Relaxed structures: P63/mmc GaS(0001) on R-3 In6WO12(0001)

7 cells of GaS(0001) on 1 of In6WO12(0001), with [1-540] along [11-20]; the film is strained by +0.3% and +0.3% in the plane and +0.1% along its normal. The learned potential PET-MAD placed the film on the substrate, for up to three pairs of terminations. DFT then relaxed up to 6 Å on each side of the interface, with the rest of the substrate held and the rest of the film rigid, and the same atoms of each slab alone.

The interface (42 Ga, 42 In, 84 O, 42 S and 7 W atoms), relaxed in r2SCAN+rVV10:
217
Lattice="9.4966 0 0 -4.7483 8.2243 0 0 0 56" pbc="T T F"
O 0.8 1.418 6.79
O -3.926 6.826 6.788
O 3.121 8.218 6.787
O 4.019 0.945 7.228
O 6.669 3.01 7.228
O 3.556 4.273 7.228
W -0.002 0.002 7.61
In 6.158 1.032 7.696
In 2.56 2.374 7.699
In 5.523 4.821 7.696
In -0.98 3.371 8.136
In 2.317 5.691 8.138
In -1.34 7.387 8.137
O 1.05 3.849 8.284
O -1.943 5.39 8.281
O 0.891 7.212 8.282
O 1.649 0.221 8.902
O 8.487 1.318 8.904
O 4.113 6.69 8.902
O 5.621 1.386 9.776
O 3.136 2.664 9.777
O 5.486 4.176 9.775
O -0.857 3.708 10.302
O 1.967 5.63 10.305
O -1.109 7.113 10.304
In 1.323 3.699 10.617
In -2.208 5.228 10.617
In 0.884 7.524 10.617
W 4.748 2.743 10.859
In 2.179 0.272 11.004
In 8.172 1.753 11.006
In 3.894 6.205 11.004
O 0.847 1.809 11.387
O -3.605 6.588 11.387
O 2.759 8.055 11.387
O 4.088 1.276 11.882
O 6.347 2.902 11.882
O 3.809 4.046 11.882
O 0.939 4.178 12.744
O -1.599 5.322 12.744
O 0.66 6.948 12.744
O 1.984 0.163 13.256
O 8.363 1.636 13.256
O 3.898 6.425 13.256
In 0.864 2.054 13.608
In -3.401 6.449 13.608
In 2.537 7.945 13.608
W 0 5.483 13.805
In 3.885 0.687 14.001
In 6.959 3.021 14.001
In 3.401 4.517 14.001
O 5.882 1.105 14.353
O 2.764 2.578 14.353
O 5.599 4.541 14.353
O -0.66 4.018 14.865
O 1.599 5.644 14.865
O -0.939 6.787 14.865
O 0.66 1.465 15.727
O -3.809 6.92 15.727
O 3.149 8.063 15.727
O 3.898 0.942 16.239
O 6.732 2.905 16.239
O 3.615 4.378 16.239
In 6.096 0.966 16.591
In 2.537 2.462 16.591
In 5.612 4.796 16.591
W 0 0 16.787
In -0.864 3.428 16.984
In 2.211 5.762 16.984
In -1.347 7.258 16.984
O 1.133 3.846 17.336
O -1.984 5.319 17.336
O 0.851 7.283 17.336
O 1.599 0.161 17.848
O 8.558 1.304 17.848
O 4.088 6.759 17.848
O 5.687 1.437 18.71
O 3.149 2.58 18.71
O 5.408 4.207 18.71
O -0.851 3.683 19.221
O 1.984 5.646 19.221
O -1.133 7.119 19.221
In 1.347 3.708 19.574
In -2.211 5.204 19.574
In 0.864 7.537 19.574
W 4.748 2.741 19.77
In 2.211 0.279 19.967
In 8.149 1.775 19.967
In 3.885 6.17 19.967
O 0.851 1.8 20.319
O -3.615 6.588 20.319
O 2.764 8.061 20.319
O 4.088 1.276 20.83
O 6.347 2.902 20.83
O 3.809 4.046 20.83
O 0.887 4.15 21.692
O -1.598 5.381 21.692
O 0.711 6.916 21.692
O 1.999 0.17 22.184
O 8.349 1.646 22.183
O 3.896 6.407 22.183
In 0.859 2.023 22.551
In -3.426 6.468 22.551
In 2.566 7.956 22.55
W 0 5.482 22.731
In 3.87 0.71 22.964
In 6.945 2.996 22.965
In 3.428 4.516 22.965
O 5.862 1.113 23.286
O 2.782 2.589 23.286
O 5.599 4.519 23.286
O -0.77 4.065 23.814
O 1.611 5.525 23.815
O -0.843 6.857 23.814
O 0.647 1.514 24.625
O -3.763 6.904 24.624
O 3.113 8.03 24.623
O 3.891 1.014 25.316
O 6.67 2.861 25.315
O 3.682 4.344 25.316
In 6.121 0.857 25.462
In 2.43 2.491 25.462
In 5.691 4.871 25.462
In -0.819 3.432 25.899
In 2.182 5.795 25.901
In -1.366 7.214 25.9
W 4.746 8.222 25.851
O 1.166 3.91 26.35
O -1.944 5.255 26.348
O 0.776 7.277 26.348
O 1.633 0.076 26.695
O 8.611 1.374 26.697
O 3.997 6.769 26.696
S 6.101 1.174 29.059
S 2.716 2.34 29.059
S -0.694 3.517 29.099
S 5.418 4.688 29.059
S 2.039 5.857 29.098
S -1.355 7.053 29.099
S 4.745 8.217 29.242
Ga 4.745 2.734 30.148
Ga 1.357 3.898 30.141
Ga -2.05 5.086 30.141
Ga 0.682 7.443 30.141
Ga 2.053 0.4 30.18
Ga 8.112 1.571 30.179
Ga 4.07 6.233 30.18
Ga 2.043 0.389 32.605
Ga 8.127 1.567 32.605
Ga 4.745 2.735 32.595
Ga 1.353 3.905 32.59
Ga -2.042 5.087 32.59
Ga 4.065 6.248 32.605
Ga 0.679 7.436 32.59
S 6.102 1.168 33.664
S 2.71 2.343 33.664
S -0.682 3.518 33.664
S 5.423 4.693 33.664
S 2.032 5.868 33.664
S -1.36 7.043 33.664
S 4.745 8.217 33.664
S 2.033 0.388 36.826
S 8.138 1.562 36.826
S 4.746 2.737 36.826
S 1.354 3.912 36.826
S -2.037 5.087 36.826
S 4.068 6.262 36.826
S 0.676 7.437 36.826
Ga 6.102 1.171 37.897
Ga 2.711 2.346 37.897
Ga -0.681 3.521 37.897
Ga 5.424 4.696 37.897
Ga 2.032 5.87 37.897
Ga -1.359 7.045 37.897
Ga 4.746 8.22 37.897
Ga 6.103 1.171 40.336
Ga 2.711 2.346 40.336
Ga -0.68 3.521 40.336
Ga 5.425 4.695 40.336
Ga 2.033 5.87 40.336
Ga -1.359 7.045 40.336
Ga 4.746 8.22 40.336
S 2.034 0.387 41.405
S 8.139 1.562 41.405
S 4.747 2.737 41.405
S 1.355 3.912 41.405
S -2.036 5.087 41.405
S 4.069 6.261 41.405
S 0.677 7.436 41.405
S 6.102 1.171 44.57
S 2.711 2.346 44.57
S -0.681 3.521 44.57
S 5.424 4.696 44.57
S 2.032 5.87 44.57
S -1.359 7.045 44.57
S 4.746 8.22 44.57
Ga 2.034 0.388 45.64
Ga 8.139 1.563 45.64
Ga 4.748 2.738 45.64
Ga 1.356 3.913 45.64
Ga -2.036 5.088 45.64
Ga 4.069 6.262 45.64
Ga 0.678 7.437 45.64
Ga 2.034 0.388 48.086
Ga 8.139 1.563 48.086
Ga 4.748 2.738 48.086
Ga 1.356 3.913 48.086
Ga -2.035 5.088 48.086
Ga 4.069 6.263 48.086
Ga 0.678 7.438 48.086
S 6.105 1.171 49.162
S 2.713 2.345 49.162
S -0.679 3.52 49.162
S 5.426 4.695 49.162
S 2.035 5.87 49.162
S -1.357 7.045 49.162
S 4.748 8.22 49.162

The strained slab of P63/mmc GaS(0001) alone (42 Ga and 42 S atoms), relaxed in r2SCAN+rVV10:
84
Lattice="9.4966 0 0 -4.7483 8.2243 0 0 0 33.6" pbc="T T F"
S 6.1 1.164 6.757
S 2.708 2.338 6.758
S -0.684 3.513 6.757
S 5.421 4.688 6.758
S 2.03 5.864 6.758
S -1.361 7.038 6.758
S 4.743 8.213 6.758
Ga 2.03 0.379 7.832
Ga 8.134 1.555 7.832
Ga 4.743 2.729 7.832
Ga 1.351 3.904 7.832
Ga -2.039 5.079 7.832
Ga 4.065 6.254 7.832
Ga 0.673 7.43 7.832
Ga 2.032 0.38 10.277
Ga 8.137 1.556 10.277
Ga 4.745 2.731 10.277
Ga 1.353 3.905 10.277
Ga -2.037 5.08 10.276
Ga 4.067 6.254 10.277
Ga 0.675 7.43 10.277
S 6.101 1.165 11.345
S 2.709 2.34 11.345
S -0.683 3.515 11.345
S 5.422 4.69 11.345
S 2.031 5.865 11.345
S -1.361 7.04 11.345
S 4.744 8.214 11.345
S 2.032 0.385 14.508
S 8.136 1.559 14.508
S 4.745 2.734 14.508
S 1.353 3.909 14.508
S -2.038 5.084 14.508
S 4.066 6.259 14.508
S 0.675 7.434 14.508
Ga 6.101 1.168 15.579
Ga 2.709 2.343 15.579
Ga -0.682 3.518 15.579
Ga 5.423 4.693 15.579
Ga 2.031 5.867 15.579
Ga -1.361 7.042 15.579
Ga 4.744 8.217 15.579
Ga 6.102 1.168 18.018
Ga 2.71 2.343 18.018
Ga -0.681 3.517 18.018
Ga 5.423 4.692 18.018
Ga 2.032 5.867 18.018
Ga -1.36 7.042 18.018
Ga 4.745 8.217 18.018
S 2.033 0.384 19.087
S 8.138 1.559 19.087
S 4.746 2.734 19.087
S 1.354 3.909 19.087
S -2.037 5.084 19.087
S 4.068 6.258 19.087
S 0.676 7.433 19.087
S 6.101 1.168 22.251
S 2.709 2.343 22.251
S -0.682 3.518 22.251
S 5.423 4.693 22.251
S 2.031 5.867 22.251
S -1.36 7.042 22.251
S 4.744 8.217 22.251
Ga 2.033 0.385 23.321
Ga 8.138 1.56 23.321
Ga 4.747 2.735 23.321
Ga 1.355 3.91 23.321
Ga -2.037 5.085 23.321
Ga 4.068 6.259 23.321
Ga 0.677 7.434 23.321
Ga 2.033 0.385 25.767
Ga 8.138 1.56 25.767
Ga 4.747 2.735 25.767
Ga 1.355 3.91 25.767
Ga -2.037 5.085 25.767
Ga 4.068 6.26 25.767
Ga 0.677 7.435 25.767
S 6.104 1.167 26.843
S 2.712 2.342 26.843
S -0.68 3.517 26.843
S 5.425 4.692 26.843
S 2.034 5.867 26.843
S -1.358 7.042 26.843
S 4.747 8.217 26.843
